Relaxed structures from a DFT study of one N2 molecule in amorphous Si2N2O

They can include metastable forms, forms that only their symmetry keeps from distorting, and reference structures, such as a clean host or a free molecule. Many lattices were held, and may come from another functional. Learned potentials proposed many of the starting structures, and made any amorphous part.

A cell of the film with one added N2 (46 N, 22 O and 44 Si atoms), relaxed in r2SCAN+rVV10:
112
Lattice="11.0211 -0.1372 0.0608 -0.1372 10.9211 0.0347 0.0607 0.0347 10.7902" pbc="T T T"
N 10.371 7.376 0.238
Si 1.769 1.781 0.31
Si 2.337 8.038 0.413
N 6.65 2.135 0.462
Si 9.255 6.157 0.749
N 3.022 0.749 0.924
Si 5.655 3.52 0.914
N 9.78 4.45 0.933
N 3.097 6.549 0.948
O 5.837 6.961 0.855
Si 6.292 0.585 1.18
O 9.916 9.885 1.214
O 1.23 2.904 1.327
Si 10.696 8.489 1.471
N 1.398 8.79 1.58
Si 0.042 3.872 1.823
O 7.6 0.089 2.017
N 4.541 2.776 2.052
N 8.297 6.742 2.14
N 6.074 4.727 2.188
O 0.942 5.173 2.238
Si 6.59 6.389 2.189
O 5.159 0.182 2.273
Si 3.907 1.226 2.327
Si 2.417 5.856 2.416
O 0.759 0.705 2.836
N 10.562 7.883 3.035
N 10.248 2.826 3.132
Si 4.814 4.044 3.162
O 3.473 4.913 3.178
Si 1.236 8.388 3.251
O 6.052 7.165 3.545
Si 7.612 0.058 3.663
N 2.067 6.969 3.701
Si 9.28 6.995 3.662
Si 10.601 1.262 3.854
N 3.442 0.896 3.963
O 7.731 3.303 3.998
O 9.435 5.402 3.983
Si 1.79 0.449 4.122
Si 9.246 3.802 4.104
N 9.259 0.185 4.239
N 1.528 9.65 4.338
N 6.367 1.04 4.395
N 7.289 9.425 4.462
O 5.238 3.558 4.65
Si 6.021 8.3 4.728
Si 4.868 0.241 4.887
Si 6.588 2.664 4.938
N 4.661 9.396 4.937
N 0.743 1.435 5.116
Si 1.871 6.438 5.347
N 9.196 7.869 5.267
Si 8.778 9.593 5.285
O 9.745 3.504 5.602
O 2.654 5.073 5.745
N 0.22 6.277 5.92
Si 1.64 9.284 5.982
N 5.526 7.376 6.216
N 2.514 7.808 6.186
Si 4.139 8.363 6.246
Si 10.374 7.538 6.525
N 4.929 0.67 6.586
N 6.956 2.742 6.605
Si 10.395 4.678 6.553
O 2.364 10.616 6.557
Si 0.86 2.117 6.684
N 0.155 9.203 6.711
O 8.87 10.09 6.854
N 0.654 3.85 7.038
Si 2.352 4.117 7.051
N 2.537 2.375 7.156
N 8.858 5.089 7.334
Si 5.912 1.712 7.529
Si 7.511 4.021 7.648
Si 3.661 10.719 7.554
Si 10.285 10.253 7.704
N 10.852 1.046 7.773
Si 5.905 6.731 7.808
N 4.094 9.123 7.779
N 6.112 5.037 7.882
O 7.389 7.326 8.121
O 3.307 4.752 8.215
N 10.119 7.202 8.205
N 4.878 2.676 8.511
Si 8.674 6.4 8.48
O 6.854 0.932 8.594
Si 3.28 2.098 8.674
Si 4.821 4.343 8.781
N 3.447 0.435 9.026
N 4.652 6.937 9.134
Si 3.476 8.228 9.068
N 7.99 3.303 9.171
Si 10.542 1.756 9.331
N 10.403 9.61 9.311
Si 0.005 8.103 9.395
O 10.546 3.365 9.484
N 1.741 7.89 9.534
N 7.371 9.3 9.742
Si 7.613 1.767 9.771
O 2.499 2.75 9.925
N 8.592 5.738 10.038
N 9.118 0.993 10.059
Si 9.221 4.128 10.116
N 0.516 1.057 10.406
N 5.031 4.602 10.489
N 3.649 9.051 10.59
Si 3.845 10.724 10.591
Si 10.118 10.711 10.616
N 7.613 8.844 10.728
O 5.486 10.847 10.729
Si 4.687 6.278 10.809

A cell of the film with one added N2 (46 N, 22 O and 44 Si atoms), relaxed in r2SCAN+rVV10:
112
Lattice="11.0211 -0.1372 0.0608 -0.1372 10.9211 0.0347 0.0607 0.0347 10.7902" pbc="T T T"
N 10.382 7.371 0.242
Si 1.758 1.741 0.302
N 6.619 2.128 0.448
Si 2.351 8.106 0.432
Si 9.268 6.146 0.754
O 5.867 6.981 0.825
N 3.053 0.748 0.901
Si 5.639 3.526 0.902
N 9.787 4.433 0.941
N 3.103 6.606 0.967
Si 6.317 0.569 1.168
O 9.855 9.854 1.22
O 1.228 2.862 1.332
Si 10.689 8.488 1.478
N 1.388 8.83 1.596
Si 0.058 3.853 1.833
O 7.62 0.092 2.016
N 4.532 2.792 2.051
N 8.303 6.757 2.13
N 6.079 4.737 2.168
Si 6.595 6.4 2.171
O 5.169 0.192 2.252
Si 3.916 1.233 2.316
O 0.96 5.143 2.279
Si 2.42 5.873 2.423
O 0.759 0.688 2.837
N 10.565 7.88 3.041
N 10.258 2.819 3.146
Si 4.824 4.061 3.153
O 3.502 4.954 3.171
Si 1.232 8.399 3.261
O 6.054 7.165 3.534
Si 7.618 0.06 3.661
N 2.06 6.981 3.705
Si 9.28 6.994 3.663
N 3.446 0.888 3.949
Si 10.605 1.252 3.858
O 7.735 3.298 3.982
O 9.433 5.399 3.971
Si 1.795 0.441 4.122
Si 9.248 3.8 4.106
N 9.263 0.179 4.24
N 6.37 1.042 4.386
N 7.29 9.423 4.449
N 1.528 9.648 4.358
O 5.245 3.567 4.64
Si 6.024 8.297 4.722
Si 4.872 0.238 4.875
Si 6.591 2.668 4.928
N 4.662 9.39 4.933
N 0.746 1.42 5.118
Si 1.863 6.438 5.347
N 9.193 7.864 5.268
Si 8.775 9.587 5.277
O 9.721 3.515 5.614
O 2.636 5.057 5.701
N 0.216 6.275 5.934
Si 1.639 9.279 6.001
N 5.547 7.384 6.224
N 2.518 7.8 6.197
Si 4.147 8.358 6.247
Si 10.365 7.534 6.535
N 4.933 0.678 6.568
N 6.955 2.758 6.597
Si 10.394 4.676 6.566
O 2.366 10.609 6.575
Si 0.859 2.095 6.687
N 0.149 9.199 6.724
O 8.852 10.085 6.844
N 0.659 3.825 7.018
Si 2.362 4.091 7.003
N 2.544 2.352 7.143
N 8.855 5.109 7.35
Si 5.915 1.717 7.512
Si 3.681 10.719 7.545
Si 7.51 4.034 7.649
Si 10.256 10.241 7.704
N 10.847 1.024 7.776
Si 5.909 6.762 7.835
N 4.116 9.126 7.776
N 6.129 5.066 7.891
O 3.353 4.734 8.13
N 10.101 7.22 8.213
O 7.371 7.383 8.226
N 4.891 2.68 8.509
Si 8.659 6.422 8.507
O 6.85 0.913 8.567
Si 3.295 2.089 8.661
Si 4.836 4.351 8.767
N 3.499 0.433 9.023
N 4.623 6.942 9.132
Si 3.479 8.264 9.078
N 7.95 3.302 9.176
Si 10.515 1.712 9.335
N 1.129 5.496 9.289
N 10.319 9.607 9.316
Si -0.017 8.136 9.399
O 10.48 3.311 9.468
N 1.735 8.043 9.55
Si 7.58 1.756 9.758
O 2.47 2.706 9.899
N 9.077 0.975 10.064
Si 9.191 4.106 10.129
N 8.599 5.726 10.052
N 1.413 5.084 10.282
N 0.482 1.019 10.424
N 5.004 4.616 10.482
N 3.699 9.061 10.609
Si 3.911 10.727 10.583
Si 10.057 10.691 10.631
O 5.57 10.781 10.713
Si 4.687 6.306 10.808

A cell of the film with one added N2 (46 N, 22 O and 44 Si atoms), relaxed in r2SCAN+rVV10:
112
Lattice="11.0211 -0.1372 0.0608 -0.1372 10.9211 0.0347 0.0607 0.0347 10.7902" pbc="T T T"
Si 1.782 1.793 0.323
N 10.359 7.409 0.28
Si 2.344 8.084 0.45
N 6.627 2.157 0.482
Si 9.248 6.186 0.797
O 5.9 7.025 0.766
N 3.059 0.784 0.929
Si 5.651 3.568 0.932
N 9.788 4.478 0.969
N 3.132 6.608 0.988
Si 6.315 0.593 1.193
O 9.885 9.91 1.249
O 1.256 2.919 1.343
Si 10.691 8.527 1.504
N 1.396 8.83 1.613
Si 0.076 3.9 1.835
O 7.619 0.1 2.034
N 4.542 2.83 2.068
N 6.055 4.814 2.205
O 0.99 5.199 2.211
Si 6.552 6.495 2.163
N 8.277 6.798 2.179
O 5.176 0.233 2.29
Si 3.922 1.272 2.341
Si 2.442 5.898 2.446
O 0.788 0.715 2.857
N 10.305 2.83 3.149
N 10.559 7.928 3.064
Si 4.821 4.086 3.181
O 3.485 4.959 3.235
Si 1.229 8.421 3.285
O 5.862 7.368 3.404
Si 7.634 0.069 3.679
N 2.055 6.998 3.733
Si 9.299 7.006 3.69
Si 10.625 1.267 3.869
O 9.633 5.399 3.864
N 3.454 0.944 3.978
O 7.798 3.275 3.978
Si 9.311 3.822 4.091
Si 1.811 0.475 4.152
N 9.279 0.195 4.253
N 6.397 1.053 4.421
N 1.53 9.679 4.378
N 7.307 9.431 4.477
O 5.273 3.547 4.643
Si 5.97 8.383 4.698
N 7.445 6.096 4.774
Si 4.874 0.301 4.911
Si 6.64 2.676 4.949
N 4.638 9.466 4.968
N 0.751 1.453 5.144
N 9.276 7.915 5.303
Si 8.798 9.61 5.307
N 7.027 5.31 5.44
Si 1.876 6.471 5.382
O 9.719 3.599 5.625
O 2.659 5.104 5.775
N 0.236 6.31 5.987
Si 1.648 9.325 6.022
N 5.524 7.445 6.231
N 2.521 7.845 6.216
Si 4.136 8.417 6.276
N 4.941 0.722 6.606
N 6.976 2.777 6.631
Si 10.402 4.721 6.612
Si 10.405 7.579 6.586
O 2.38 10.663 6.577
Si 0.868 2.135 6.714
N 0.188 9.238 6.793
O 8.883 10.123 6.871
N 0.654 3.867 7.063
Si 2.351 4.143 7.075
N 2.548 2.402 7.176
N 8.876 5.129 7.421
Si 5.927 1.754 7.551
Si 3.677 10.767 7.574
Si 7.513 4.061 7.693
Si 10.281 10.283 7.746
N 10.858 1.073 7.811
N 4.09 9.169 7.809
N 6.125 5.104 7.942
Si 5.901 6.804 7.852
O 3.301 4.78 8.241
O 7.377 7.414 8.214
N 10.113 7.238 8.255
N 4.894 2.729 8.526
Si 8.66 6.458 8.547
O 6.854 0.955 8.619
Si 3.3 2.138 8.693
Si 4.822 4.393 8.807
N 3.493 0.48 9.052
N 4.62 6.974 9.138
Si 3.452 8.27 9.088
N 7.982 3.335 9.212
Si 10.543 1.782 9.369
Si -0.009 8.141 9.442
N 10.354 9.637 9.355
O 10.542 3.391 9.518
N 1.727 7.93 9.575
Si 7.604 1.796 9.799
O 2.49 2.772 9.933
N 9.109 1.029 10.095
N 8.58 5.77 10.092
Si 9.22 4.163 10.151
N 0.51 1.071 10.444
N 5.018 4.646 10.513
N 3.645 9.09 10.606
Si 3.896 10.75 10.607
Si 10.091 10.74 10.655
Si 4.695 6.331 10.812
O 5.554 10.796 10.75

A cell of the film with one added N2 (46 N, 22 O and 44 Si atoms), relaxed in r2SCAN+rVV10:
112
Lattice="11.0211 -0.1372 0.0608 -0.1372 10.9211 0.0347 0.0607 0.0347 10.7902" pbc="T T T"
Si 1.767 1.754 0.246
N 10.389 7.348 0.171
Si 2.352 8.016 0.347
N 6.669 2.122 0.407
Si 9.262 6.139 0.677
Si 5.665 3.502 0.849
O 5.856 6.946 0.778
N 3.019 0.726 0.864
N 9.783 4.432 0.867
N 3.112 6.527 0.881
Si 6.295 0.577 1.127
O 9.935 9.861 1.158
O 1.229 2.881 1.259
Si 10.711 8.462 1.404
N 1.413 8.765 1.515
Si 0.045 3.852 1.756
O 7.603 0.064 1.954
N 4.552 2.754 1.986
N 6.079 4.712 2.123
Si 6.597 6.374 2.118
N 8.303 6.736 2.063
O 5.162 0.162 2.217
O 0.95 5.151 2.168
Si 3.909 1.205 2.264
Si 2.427 5.831 2.348
O 0.763 0.684 2.772
N 10.576 7.854 2.968
N 10.25 2.803 3.062
Si 4.823 4.022 3.097
O 3.477 4.885 3.112
Si 1.25 8.363 3.185
O 6.055 7.147 3.473
Si 7.617 0.034 3.601
N 2.08 6.944 3.633
Si 9.287 6.975 3.591
Si 10.605 1.241 3.789
N 3.445 0.878 3.901
O 7.734 3.278 3.934
O 9.429 5.38 3.907
Si 9.248 3.78 4.034
Si 1.794 0.427 4.058
N 9.264 0.162 4.176
N 6.372 1.016 4.333
N 1.535 9.627 4.271
N 7.293 9.401 4.398
O 5.245 3.535 4.585
Si 6.023 8.278 4.66
Si 4.871 0.219 4.822
Si 6.592 2.639 4.876
N 4.663 9.373 4.87
N 0.747 1.413 5.052
N 9.203 7.845 5.197
Si 8.782 9.568 5.221
Si 1.878 6.412 5.279
O 9.756 3.481 5.528
O 2.662 5.049 5.682
N 0.225 6.25 5.846
Si 1.643 9.261 5.915
N 5.525 7.349 6.143
N 2.515 7.784 6.118
Si 4.141 8.34 6.178
N 4.934 0.646 6.523
N 6.963 2.712 6.543
Si 10.404 4.65 6.483
Si 10.382 7.512 6.454
O 2.366 10.593 6.491
Si 0.864 2.092 6.621
N 0.156 9.181 6.641
O 8.868 10.062 6.793
N 0.66 3.825 6.975
Si 2.358 4.092 6.987
N 2.543 2.35 7.092
N 8.87 5.055 7.267
Si 5.918 1.683 7.468
Si 3.662 10.695 7.489
Si 7.519 3.992 7.583
Si 10.286 10.226 7.639
N 10.854 1.019 7.709
Si 5.914 6.702 7.73
N 4.097 9.1 7.71
N 6.119 5.009 7.812
O 7.41 7.288 8.015
N 10.135 7.171 8.136
O 3.314 4.724 8.152
Si 8.689 6.37 8.405
O 6.861 0.902 8.535
N 4.884 2.648 8.45
Si 3.284 2.073 8.611
Si 4.83 4.316 8.716
N 3.446 0.409 8.961
Si 3.49 8.206 9.002
N 7.994 3.277 9.107
N 4.665 6.913 9.062
N 10.4 9.58 9.245
Si 10.543 1.725 9.268
Si 0.016 8.076 9.328
O 10.548 3.334 9.424
N 1.754 7.872 9.468
N 6.979 9.134 9.645
Si 7.618 1.743 9.712
O 2.501 2.723 9.862
N 9.118 0.96 9.995
N 8.598 5.718 9.967
Si 9.225 4.105 10.051
N 0.517 1.024 10.341
N 5.044 4.581 10.422
N 7.7 8.921 10.466
N 3.667 9.029 10.525
Si 3.843 10.706 10.529
Si 10.115 10.677 10.554
Si 4.702 6.258 10.738
O 5.475 10.863 10.673

A cell of the film with one added N2 (46 N, 22 O and 44 Si atoms), relaxed in r2SCAN+rVV10:
112
Lattice="11.2643 -0.0167 0.0338 -0.0167 10.9049 0.0564 0.0338 0.0564 10.6655" pbc="T T T"
N 0.915 2.77 0.229
Si 6.04 7.463 0.177
N 2.367 8.044 0.314
Si 0.922 8.965 0.34
Si 8.742 5.965 0.47
Si 0.39 1.113 0.574
O 1.805 5.367 0.619
N 7.05 6.253 0.856
N 3.462 3.255 0.997
N 6.491 10.721 0.974
Si 4.97 9.851 1.098
N 1.241 10.528 1.093
Si 1.854 3.84 1.16
Si 6.505 4.697 1.206
Si 1.881 6.807 1.377
O 5.319 8.272 1.409
O 5.702 2.29 1.641
N 0.339 7.685 1.604
O 10.633 1.101 1.855
N 9.619 5.674 1.91
O 7.655 3.946 2.011
Si 6.697 1.054 2.085
O 5.111 4.843 2.146
O 8.227 1.541 2.193
N 3.977 10.64 2.193
Si 4.488 3.108 2.299
Si 2.303 10.44 2.498
O 1.399 3.949 2.739
Si 10.476 6.934 2.746
N 2.881 6.488 2.757
Si 9.444 0.697 2.855
O 8.806 10.097 2.879
Si 8.798 4.568 2.957
Si 4.429 5.986 3.31
O 2.158 9.017 3.326
O 9.163 7.678 3.391
N 6.028 0.725 3.547
N 10.047 3.613 3.506
O 2.372 0.687 3.581
Si 4.155 0.696 3.674
N 4.132 2.525 3.797
Si 0.298 4.391 3.868
Si 2.992 7.783 3.937
N 4.725 7.515 4.015
Si 8.446 8.981 4.017
N 0.078 6.161 4.114
O 7.865 5.112 4.181
N 9.877 0.988 4.501
N 4.937 4.993 4.572
N 6.818 9.149 4.652
Si 10.141 2.617 4.891
Si 6.261 10.78 5
Si 4.685 3.403 5.134
Si 6.57 5.059 5.161
N 4.498 10.817 5.242
N 0.381 3.393 5.323
Si 5.775 7.961 5.317
N 9.293 9.39 5.383
N 2.377 7.304 5.46
Si 0.746 6.812 5.665
N 6.308 3.403 5.773
Si 9.168 0.113 5.869
N 6.745 6.623 5.937
N 7.445 0.653 6.051
N 9.015 2.843 6.102
O 3.613 3.238 6.319
Si 7.426 2.344 6.528
N 4.63 8.504 6.542
Si 3.771 10.085 6.578
O 0.89 5.524 6.661
N 0.135 8.09 6.704
Si 9.859 8.811 6.841
O 2.122 9.991 6.784
Si 0.634 3.942 6.92
Si 3.405 7.309 6.868
O 8.915 5.348 7.126
N 3.88 5.764 7.341
Si 7.743 6.492 7.349
N 10.055 10.525 7.367
Si 9.164 3.765 7.516
O 4.235 0.169 7.714
Si 3.292 4.098 7.661
N 8.663 7.933 7.798
Si 1.291 8.923 7.791
N 1.791 3.384 8.076
N 10.685 3.509 8.127
N 7.737 3.04 8.18
N 2.662 8.015 8.278
N 6.685 5.688 8.483
Si 4.953 5.712 8.71
O 6.538 0.21 8.971
N 4.287 4.123 8.997
Si 10.437 10.634 9.033
Si 4.902 0.198 9.148
N 0.374 6.467 9.065
Si 0.535 2.755 9.182
Si 7.267 4.247 9.282
N 0.409 9.387 9.289
Si 8.619 8.398 9.462
N 11.152 1.14 9.605
N 11.249 5.593 9.688
Si 3.552 8.236 9.744
O 4.49 1.58 9.868
N 4.733 6.964 9.871
N 9.028 10.062 9.868
N 7.039 8.608 10.005
O 8.65 4.743 10.085
N 4.336 9.774 10.131
Si 7.328 10.307 10.197
Si 4.598 3.118 10.291
O 9.376 7.324 10.407
N 6.159 3.866 10.507

A cell of the film with one added N2 (46 N, 22 O and 44 Si atoms), relaxed in r2SCAN+rVV10:
112
Lattice="11.2643 -0.0167 0.0338 -0.0167 10.9049 0.0564 0.0338 0.0564 10.6655" pbc="T T T"
N 0.899 2.774 0.241
Si 6.065 7.439 0.172
N 2.372 8.05 0.333
Si 0.92 8.966 0.338
Si 8.78 5.938 0.439
Si 0.385 1.115 0.564
O 1.656 5.383 0.565
N 7.089 6.238 0.839
N 3.441 3.298 0.996
N 6.5 10.703 0.972
Si 4.985 9.82 1.091
N 1.242 10.532 1.074
Si 1.817 3.871 1.157
Si 6.515 4.697 1.209
Si 1.842 6.801 1.357
O 5.344 8.245 1.406
O 5.662 2.269 1.628
N 0.319 7.712 1.595
O 10.624 1.1 1.841
N 9.632 5.68 1.902
O 7.648 3.94 2.031
Si 6.688 1.05 2.073
O 5.118 4.851 2.139
O 8.214 1.555 2.182
N 3.99 10.601 2.186
Si 4.468 3.112 2.299
Si 2.311 10.422 2.465
O 1.378 4.001 2.746
N 2.871 6.479 2.729
Si 10.457 6.967 2.734
Si 9.438 0.729 2.858
O 8.791 10.132 2.894
Si 8.797 4.582 2.954
Si 4.421 5.981 3.3
O 2.146 9.018 3.327
O 9.128 7.7 3.352
O 2.377 0.697 3.516
N 6.025 0.719 3.539
N 10.046 3.636 3.51
Si 4.161 0.678 3.66
N 4.131 2.515 3.8
Si 0.275 4.464 3.874
Si 2.979 7.774 3.923
N 4.711 7.51 4.012
Si 8.439 8.999 4.013
N 0.057 6.225 4.116
O 7.87 5.133 4.178
N 9.892 1.032 4.502
N 4.939 4.985 4.56
N 6.817 9.139 4.658
Si 10.148 2.668 4.914
Si 6.263 10.771 4.991
Si 4.693 3.398 5.134
Si 6.573 5.058 5.152
N 4.5 10.777 5.228
Si 5.77 7.945 5.318
N 0.325 3.565 5.371
N 9.312 9.41 5.363
N 2.375 7.293 5.452
Si 0.73 6.861 5.671
N 6.324 3.401 5.762
Si 9.174 0.134 5.862
N 6.735 6.613 5.936
N 7.445 0.658 6.035
N 1.937 1.204 6.032
N 9.042 2.821 6.153
O 3.631 3.239 6.331
N 0.921 1.296 6.47
Si 7.433 2.342 6.534
N 4.643 8.467 6.568
Si 3.819 10.041 6.586
N 0.116 8.116 6.725
O 0.866 5.647 6.753
Si 9.835 8.827 6.837
O 2.2 9.827 6.828
Si 3.398 7.279 6.874
Si 0.6 4.079 6.992
O 8.896 5.341 7.099
N 3.916 5.744 7.326
Si 7.737 6.488 7.341
N 10.008 10.521 7.381
Si 9.159 3.777 7.549
O 4.265 0.157 7.708
Si 3.301 4.104 7.666
N 8.641 7.94 7.773
Si 1.293 8.845 7.835
N 1.778 3.47 8.103
N 7.731 3.029 8.19
N 10.673 3.64 8.221
N 2.627 7.887 8.324
N 6.702 5.681 8.495
Si 4.971 5.695 8.708
O 6.557 0.182 8.98
N 4.31 4.104 8.991
Si 10.444 10.632 9.029
Si 4.919 0.181 9.153
Si 0.526 2.795 9.197
Si 7.269 4.232 9.295
N 0.414 9.37 9.294
Si 8.657 8.366 9.451
N 11.16 1.151 9.585
Si 3.553 8.193 9.756
O 4.495 1.564 9.877
N 4.748 6.937 9.882
N 9.059 10.032 9.889
N 7.085 8.577 10.022
O 8.671 4.692 10.093
N 4.351 9.742 10.12
Si 7.354 10.279 10.205
Si 4.599 3.11 10.299
O 9.461 7.231 10.295
N 6.162 3.858 10.52

A cell of the film with one added N2 (46 N, 22 O and 44 Si atoms), relaxed in r2SCAN+rVV10:
112
Lattice="11.2643 -0.0167 0.0338 -0.0167 10.9049 0.0564 0.0338 0.0564 10.6655" pbc="T T T"
N 0.894 2.76 0.247
Si 6.055 7.438 0.166
N 2.364 8.028 0.305
Si 0.922 8.955 0.336
Si 8.778 5.946 0.464
Si 0.379 1.105 0.576
O 1.644 5.367 0.571
N 7.081 6.245 0.852
N 3.443 3.298 0.982
N 1.269 10.532 1.043
N 6.522 10.697 0.959
Si 5.006 9.834 1.055
Si 1.815 3.857 1.16
Si 6.52 4.697 1.213
Si 1.85 6.789 1.355
O 5.322 8.255 1.389
O 5.674 2.271 1.607
N 0.335 7.702 1.618
O 10.651 1.055 1.887
N 9.625 5.681 1.927
O 7.654 3.938 2.034
Si 6.693 1.05 2.053
O 8.228 1.536 2.102
O 5.126 4.835 2.146
N 4.05 10.698 2.112
Si 4.479 3.113 2.277
Si 2.39 10.458 2.382
O 1.375 3.961 2.748
N 2.879 6.44 2.726
Si 9.406 0.707 2.846
Si 10.472 6.955 2.764
O 8.782 10.102 2.895
Si 8.792 4.58 2.973
O 2.352 9.008 3.159
Si 4.427 5.952 3.303
O 9.153 7.691 3.413
O 2.422 0.718 3.457
N 6.057 0.748 3.541
N 10.031 3.621 3.533
Si 4.184 0.712 3.627
N 4.153 2.532 3.781
Si 0.281 4.4 3.892
Si 3.016 7.759 3.89
N 4.731 7.478 4.003
Si 8.41 8.986 4.027
N 0.064 6.172 4.133
O 7.857 5.127 4.191
N 0.302 9.614 4.359
N 9.74 1.03 4.506
N 4.938 4.98 4.576
N 6.77 9.155 4.628
Si 10.106 2.632 4.924
N 0.628 10.543 4.882
Si 6.238 10.788 4.995
Si 4.695 3.392 5.134
Si 6.564 5.065 5.173
N 4.469 10.812 5.202
Si 5.758 7.954 5.312
N 0.343 3.428 5.369
N 2.358 7.347 5.427
N 9.181 9.397 5.437
Si 0.732 6.834 5.671
N 6.313 3.412 5.793
Si 9.087 0.129 5.9
N 6.733 6.63 5.945
N 7.381 0.662 6.091
N 9.025 2.812 6.181
O 3.612 3.211 6.309
N 4.611 8.498 6.537
Si 7.41 2.35 6.571
Si 3.786 10.089 6.572
O 0.911 5.572 6.698
N 0.108 8.087 6.745
Si 3.387 7.294 6.85
Si 9.825 8.817 6.86
O 2.158 9.979 6.88
Si 0.617 4 6.967
O 8.891 5.339 7.106
N 3.887 5.747 7.311
Si 7.736 6.491 7.35
N 10.027 10.535 7.373
Si 9.16 3.778 7.568
Si 3.292 4.079 7.646
O 4.313 0.187 7.674
N 8.652 7.923 7.806
Si 1.286 8.888 7.825
N 1.786 3.381 8.079
N 7.73 3.036 8.217
N 10.684 3.627 8.217
N 2.627 7.931 8.287
N 6.691 5.685 8.49
Si 4.955 5.698 8.689
O 6.574 0.181 8.973
N 4.301 4.105 8.972
Si 10.443 10.63 9.032
Si 4.936 0.19 9.131
Si 0.527 2.773 9.2
Si 7.264 4.25 9.303
N 0.406 9.37 9.295
Si 8.665 8.357 9.474
N 11.138 1.147 9.601
Si 3.55 8.204 9.733
O 4.515 1.571 9.86
N 4.741 6.944 9.861
N 9.064 10.025 9.887
N 7.087 8.573 10.026
O 8.666 4.713 10.1
N 4.354 9.75 10.092
Si 7.366 10.276 10.196
Si 4.597 3.116 10.284
O 9.471 7.241 10.337
N 6.149 3.881 10.518

A cell of the film with one added N2 (46 N, 22 O and 44 Si atoms), relaxed in r2SCAN+rVV10:
112
Lattice="11.2643 -0.0167 0.0338 -0.0167 10.9049 0.0564 0.0338 0.0564 10.6655" pbc="T T T"
N 0.938 2.759 0.238
Si 6.09 7.415 0.222
N 2.344 8.01 0.336
Si 8.818 5.932 0.434
Si 0.925 8.963 0.372
Si 0.416 1.105 0.575
O 1.655 5.37 0.579
N 7.121 6.19 0.82
N 3.468 3.301 1.03
N 1.275 10.529 1.12
N 6.513 10.679 1.061
Si 1.847 3.859 1.159
Si 6.553 4.642 1.183
Si 5.017 9.764 1.232
Si 1.832 6.785 1.379
O 5.417 8.188 1.506
N 0.325 7.71 1.639
O 5.697 2.284 1.671
O 10.62 1.088 1.823
N 9.677 5.667 1.89
O 7.693 3.914 2.029
Si 6.694 1.049 2.142
O 5.151 4.863 2.102
O 8.224 1.535 2.261
Si 4.493 3.13 2.33
N 4.01 10.566 2.303
Si 2.32 10.424 2.546
O 1.44 3.979 2.747
N 2.887 6.486 2.738
Si 10.474 6.943 2.766
Si 9.468 0.692 2.869
Si 8.857 4.56 2.934
O 8.828 10.095 2.906
Si 4.466 6.035 3.258
O 9.143 7.67 3.387
O 2.119 9.01 3.379
N 10.111 3.61 3.49
O 2.393 0.696 3.612
N 6.02 0.742 3.608
Si 4.166 0.695 3.749
N 4.154 2.546 3.834
Si 0.342 4.416 3.877
N 4.708 7.552 4.022
Si 2.973 7.769 3.955
Si 8.458 8.979 4.039
O 7.965 5.203 4.135
N 0.087 6.174 4.143
N 9.962 0.985 4.502
N 5.022 5.051 4.504
N 6.834 9.162 4.688
Si 10.235 2.619 4.874
Si 4.75 3.489 5.112
Si 6.657 5.12 5.088
Si 6.289 10.791 5.051
N 0.45 3.422 5.328
Si 5.77 7.97 5.326
N 4.513 10.81 5.331
N 9.341 9.381 5.385
N 2.387 7.282 5.487
N 6.427 3.48 5.671
Si 0.755 6.803 5.708
Si 9.238 0.109 5.863
N 6.77 6.646 5.927
N 7.537 0.693 6.026
N 9.13 2.894 6.086
O 3.619 3.434 6.262
Si 7.538 2.405 6.452
N 4.641 8.48 6.571
Si 3.75 10.027 6.624
O 0.941 5.536 6.726
N 0.123 8.042 6.775
O 2.091 9.917 6.752
Si 0.691 3.951 6.938
Si 3.417 7.3 6.9
Si 9.862 8.8 6.861
N 5.251 1.806 7.107
O 8.952 5.401 7.104
Si 7.747 6.503 7.348
N 3.924 5.784 7.393
N 10.085 10.513 7.381
Si 9.251 3.831 7.501
Si 3.291 4.154 7.686
N 8.631 7.964 7.798
Si 1.29 8.893 7.829
O 4.043 10.837 7.985
N 5.569 2.251 8.08
N 7.852 3.07 8.132
N 1.841 3.321 8.061
N 10.748 3.606 8.18
N 2.665 7.989 8.323
N 6.71 5.662 8.491
Si 4.981 5.698 8.762
Si 10.451 10.628 9.048
O 6.461 0.125 9.07
N 4.227 4.146 9.074
Si 0.568 2.757 9.19
Si 4.825 0.099 9.312
Si 7.327 4.216 9.27
N 0.413 9.371 9.323
Si 8.66 8.377 9.474
N 11.182 1.137 9.6
Si 3.557 8.181 9.806
N 4.764 6.935 9.934
N 9.039 10.055 9.887
O 4.365 1.497 10.023
O 8.717 4.688 10.082
N 7.1 8.565 10.081
Si 4.59 3.079 10.325
O 9.482 7.244 10.305
N 4.353 9.674 10.295
Si 7.336 10.264 10.267
N 6.201 3.791 10.482
